Relaxed structures: Im-3m Na(100) on I4/mcm CoSn2(101)

6 cells of Na(100) on 4 of CoSn2(101), with [001] along [10-1]; the film is strained by +0.2% and −0.8% in the plane and +0.8% along its normal. The learned potential PET-MAD placed the film on the substrate, for up to three pairs of terminations. DFT then relaxed up to 6 Å on each side of the interface, with the rest of the substrate held and the rest of the film rigid, and the same atoms of each slab alone.

The interface (Co24Na36Sn48), relaxed in r2SCAN+rVV10:
108
Lattice="6.6152 5.013 0 -7.5978 10.0261 0 0 0 38.4" pbc="T T F"
Sn -0.022 5.584 7.667
Sn 5.185 5.584 7.667
Sn -3.821 10.597 7.667
Sn 1.386 10.597 7.667
Sn 2.296 3.283 8.15
Co -2.613 5.837 8.225
Co 2.594 5.837 8.225
Sn -1.503 8.296 8.15
Sn 3.704 8.296 8.15
Co -6.412 10.85 8.225
Co -1.205 10.85 8.225
Sn -0.095 13.309 8.15
Sn -0.23 2.545 9.649
Sn -4.029 7.558 9.649
Sn 1.178 7.558 9.649
Sn -2.621 12.571 9.649
Co 1.103 4.799 10.127
Co 6.31 4.799 10.127
Co -2.696 9.812 10.127
Co 2.511 9.812 10.127
Sn -1.468 5.441 10.43
Sn 3.739 5.442 10.43
Sn -5.266 10.455 10.43
Sn -0.059 10.455 10.43
Sn 2.322 3.068 11.725
Sn -1.477 8.081 11.725
Sn 3.73 8.081 11.725
Sn -0.069 13.094 11.725
Co -0.289 3.729 12.121
Co 4.918 3.729 12.121
Co -4.088 8.742 12.121
Co 1.119 8.742 12.121
Sn -0.341 1.067 12.423
Sn -4.14 6.08 12.423
Sn 1.067 6.08 12.423
Sn -2.732 11.093 12.423
Sn -1.597 5.344 13.825
Sn 3.602 5.335 13.835
Sn -0.2 10.35 13.833
Sn -5.402 10.352 13.833
Co -1.671 2.665 14.13
Co -5.479 7.683 14.127
Co -0.265 7.68 14.128
Co -4.063 12.693 14.136
Sn 0.946 3.339 14.508
Sn -2.855 8.344 14.506
Sn 2.343 8.335 14.492
Sn -1.45 13.347 14.505
Sn -0.475 0.954 15.812
Sn -4.305 5.991 15.796
Sn -2.881 10.991 15.835
Sn 0.931 5.989 15.858
Co -1.637 6.633 16.169
Co 3.551 6.624 16.175
Co -5.446 11.652 16.176
Co -0.251 11.653 16.186
Sn -1.763 3.87 16.548
Sn 3.465 3.898 16.623
Sn -5.542 8.895 16.609
Sn -0.323 8.888 16.594
Sn 0.884 3.126 18.027
Co -3.159 5.536 17.963
Co -1.719 10.514 18.034
Co 0.65 0.52 18.055
Co 2.052 5.564 18.123
Sn -2.885 8.125 18.121
Sn 2.326 8.153 18.096
Sn -1.506 13.155 18.097
Sn 4.671 5.977 18.536
Sn -0.587 5.763 18.565
Sn -4.349 10.927 18.578
Sn 0.87 10.927 18.586
Na 3.242 3.737 20.225
Na -0.164 8.372 20.2
Na -5.601 8.618 20.323
Na 0.173 1.601 20.722
Na -3.129 5.443 20.658
Na -1.976 11.176 20.73
Na 3.163 7.066 21.313
Na 0.183 4.981 21.674
Na 0.799 10.801 22.649
Na -2.629 8.216 22.666
Na -1.752 14.006 22.74
Na -4.84 11.402 22.771
Na 0.548 7.663 24.304
Na -0.469 2.121 24.354
Na 2.805 4.57 24.364
Na -2.751 5.048 24.372
Na -5.449 8.587 24.683
Na -2.038 11.076 24.712
Na 0.042 4.838 26.622
Na 3.35 7.344 26.622
Na -2.49 8.18 26.622
Na 0.817 10.686 26.622
Na -5.023 11.522 26.622
Na -1.715 14.028 26.622
Na -0.354 1.903 28.715
Na 2.954 4.409 28.715
Na -2.887 5.245 28.715
Na 0.421 7.751 28.715
Na -5.419 8.587 28.715
Na -2.112 11.093 28.715
Na 0.034 4.83 30.838
Na 3.342 7.336 30.838
Na -2.498 8.172 30.838
Na 0.809 10.678 30.838
Na -5.031 11.514 30.838
Na -1.723 14.02 30.838

The strained slab of Im-3m Na(100) alone (Na36), relaxed in r2SCAN+rVV10:
36
Lattice="6.6152 5.013 0 -7.5978 10.0261 0 0 0 24" pbc="T T F"
Na -0.357 1.907 6.611
Na 2.946 4.415 6.623
Na -2.887 5.244 6.621
Na 0.419 7.751 6.631
Na -5.419 8.589 6.614
Na -2.113 11.095 6.624
Na 0.028 4.823 8.866
Na 3.345 7.335 8.865
Na -2.509 8.171 8.864
Na 0.809 10.685 8.862
Na -5.038 11.512 8.861
Na -1.725 14.026 8.858
Na -0.354 1.905 11.018
Na 2.952 4.412 11.013
Na -2.889 5.249 11.013
Na 0.419 7.756 11.007
Na -5.424 8.593 11.016
Na -2.113 11.1 11.009
Na 0.034 4.834 13.07
Na 3.342 7.34 13.07
Na -2.498 8.176 13.07
Na 0.809 10.682 13.07
Na -5.031 11.518 13.07
Na -1.723 14.024 13.07
Na -0.362 1.899 15.164
Na 2.946 4.405 15.164
Na -2.895 5.241 15.164
Na 0.413 7.747 15.164
Na -5.427 8.583 15.164
Na -2.12 11.089 15.164
Na 0.026 4.825 17.287
Na 3.334 7.332 17.287
Na -2.506 8.168 17.287
Na 0.801 10.674 17.287
Na -5.039 11.51 17.287
Na -1.731 14.016 17.287
